Relaxed surfaces of Sr2InSbO6 (P21/c)

Miller indices refer to the conventional cell with roughly a = 5.8 Å, b = 5.8 Å, c = 10.0 Å, beta = 125.2°. A slab's termination, or an adsorbate's site, needn't be the most stable one. Unless it was free, the lattice is the bulk crystal's, which may come from another functional.

A (001) slab (4 In, 24 O, 4 Sb and 8 Sr atoms), relaxed in r2SCAN with the first 15 atoms held:
40
Lattice="5.7359 0 0 0 5.7546 0 0 0 29.9872" pbc="T T F"
O 5.351 0.092 11.925
O 1.591 1.187 13.574
O 1.192 4.176 13.559
Sb 0.022 0 13.868
In 2.89 2.877 13.868
O 4.589 1.579 14.176
O 4.19 4.568 14.162
O 0.43 5.662 15.811
Sr 2.93 0.172 15.896
Sr 5.726 3.05 15.895
O 2.49 2.785 15.98
O 4.466 1.69 17.629
O 4.067 4.456 17.615
In 0.03 0 17.923
Sb 2.898 2.877 17.923
O 0.338 5.607 7.704
O 2.559 2.78 7.854
Sr 0.079 3.137 7.949
Sr 2.745 0.182 7.953
O 4.517 1.775 9.566
O 3.985 4.52 9.553
In 5.732 0.023 9.779
Sb 2.891 2.885 9.805
O 1.772 1.253 10.093
O 1.268 4.013 10.084
O 3.269 2.974 11.759
Sr 0.042 2.7 11.86
Sr 2.851 5.57 11.861
O 1.732 1.296 18.243
O 1.333 4.064 18.239
O 3.288 2.954 19.885
O 5.387 0.068 19.999
Sr 0.079 2.741 20.028
Sr 2.855 5.59 20.009
O 1.543 1.239 21.722
O 1.289 4.256 21.744
Sb 5.722 5.741 21.9
In 2.957 2.834 21.998
O 4.643 1.575 22.239
O 4.209 4.552 22.185

A (10-1) slab (4 In, 24 O, 4 Sb and 8 Sr atoms), relaxed in r2SCAN:
40
Lattice="5.7546 0 0 0 8.1108 0 0 0 26.6017" pbc="T T F"
O 1.851 8.048 7.956
O 1.672 4.148 8.06
Sr 2.883 1.998 8.646
O 5.499 2.166 8.551
Sr 2.92 6.123 8.884
In 0.164 0.056 9.029
Sb 0.108 4.009 9.128
O 5.511 5.97 9.171
O 4.083 3.859 10.014
O 4.082 0.252 10.197
O 1.237 0.281 10.846
O 1.049 3.829 10.805
O 2.764 6.172 11.442
Sb 2.908 0.004 11.838
In 2.916 4.066 11.836
Sr 5.574 1.991 11.92
Sr 0.173 6.105 11.894
O 3.027 1.954 12.224
O 4.504 7.826 12.986
O 4.625 4.336 13.125
O 1.748 7.846 13.477
O 1.626 4.356 13.616
O 0.15 2.117 14.378
Sr 2.697 2.08 14.682
Sr 3.05 6.077 14.708
In 0.038 0.005 14.766
Sb 0.03 4.067 14.764
O 5.641 6.01 15.16
O 3.926 0.242 15.797
O 4.114 3.791 15.755
O 1.204 3.819 16.404
O 1.206 0.212 16.588
O 2.634 6.212 17.431
Sb 2.985 0.062 17.473
In 3.042 4.015 17.573
Sr 0.043 6.059 17.717
Sr 0.006 2.073 17.956
O 2.622 1.906 18.051
O 4.549 8.034 18.542
O 4.728 4.134 18.646

A (010) slab (4 In, 24 O, 4 Sb and 8 Sr atoms), relaxed in r2SCAN:
40
Lattice="5.7359 0 0 -0.0149 8.1108 0 0 0 26.6284" pbc="T T F"
O 4.649 3.985 7.932
O 4.464 0.127 7.995
Sr 5.579 6.047 8.67
O 2.397 1.916 8.884
Sr 5.665 2.081 8.996
In 2.975 3.988 9.035
Sb 2.957 0.054 9.142
O 3.015 6.188 9.095
O 1.154 7.888 9.952
O 1.153 4.303 10.17
O 3.932 0.259 10.798
O 4.119 3.779 10.834
Sr 2.869 6.039 11.718
In 0.065 0.01 11.827
O 0.422 2.097 11.789
Sb 0.049 4.034 11.844
O 5.418 5.999 11.897
Sr 2.926 2.057 12.175
O 1.643 4.301 13.001
O 1.771 7.844 13.116
O 4.646 3.789 13.512
O 4.518 0.246 13.627
Sr 0.05 6.112 14.454
O 2.558 1.943 14.731
In 2.926 4.066 14.801
O 3.283 6.152 14.84
Sb 2.909 8.089 14.784
Sr 0.009 1.984 14.91
O 1.057 4.314 15.83
O 1.244 7.834 15.794
O 4.028 0.248 16.458
O 4.029 3.832 16.676
O 0.154 2.133 17.533
Sb 0.081 4.109 17.486
Sr 2.789 6.137 17.632
In 0.1 8.043 17.594
O 5.258 5.971 17.745
Sr 2.719 1.992 17.959
O 1.589 4.183 18.633
O 1.774 8.04 18.696

A (11-1) slab (6 In, 36 O, 6 Sb and 12 Sr atoms), relaxed in r2SCAN with the first 20 atoms held:
60
Lattice="8.1108 0 0 0.0105 8.125 0 0 0 26.0547" pbc="T T F"
O 3.76 5.994 11.828
O 0.307 6.164 11.84
O 6.183 7.892 11.762
O 2.122 3.699 11.893
In 0.011 4.049 12.114
Sb 4.066 4.049 12.114
Sb 0.016 8.112 12.114
In 4.071 8.112 12.114
O 6.01 4.4 12.334
O 7.825 1.935 12.387
O 4.372 2.105 12.4
O 1.949 0.206 12.465
Sr 2.039 2.159 14.049
Sr 2.043 6.171 13.998
O 3.775 4.316 14.063
O 7.82 7.819 14.057
Sr 6.093 1.864 14.241
O 0.322 4.328 14.233
O 4.368 7.831 14.227
Sr 6.099 5.977 14.292
O 6.194 3.883 7.739
O 3.827 1.925 7.856
O 0.275 2.11 7.875
O 2.131 7.816 7.858
In 0.014 0.014 8.045
In 4.112 4.025 8.033
Sb 4.029 0.008 8.145
Sb 8.08 4.019 8.133
O 5.995 0.127 8.291
O 1.951 4.205 8.296
O 7.979 5.996 8.303
O 4.228 6.162 8.311
Sr 2.038 2.104 9.89
Sr 2.03 6.172 9.932
O 3.777 0.252 10.043
O 7.819 3.797 10.034
O 4.346 3.798 10.146
Sr 6.087 5.98 10.098
O 0.289 0.269 10.155
Sr 6.089 1.916 10.16
O 3.717 1.916 15.925
O 0.351 2.104 15.931
O 6.192 3.769 15.878
O 2.137 7.731 15.931
Sb 0.031 4.046 16.192
In 4.047 4.032 16.219
Sb 4.078 8.097 16.181
In 8.117 8.112 16.208
O 6.002 0.369 16.353
O 7.794 5.988 16.419
O 4.42 6.153 16.404
O 1.956 4.327 16.548
Sr 2.011 2.016 17.966
Sr 1.985 6.366 18.004
O 3.804 0.137 18.135
Sr 6.075 2.056 18.107
O 7.849 3.823 18.149
Sr 6.053 5.751 18.143
O 0.34 0.142 18.284
O 4.419 3.859 18.302
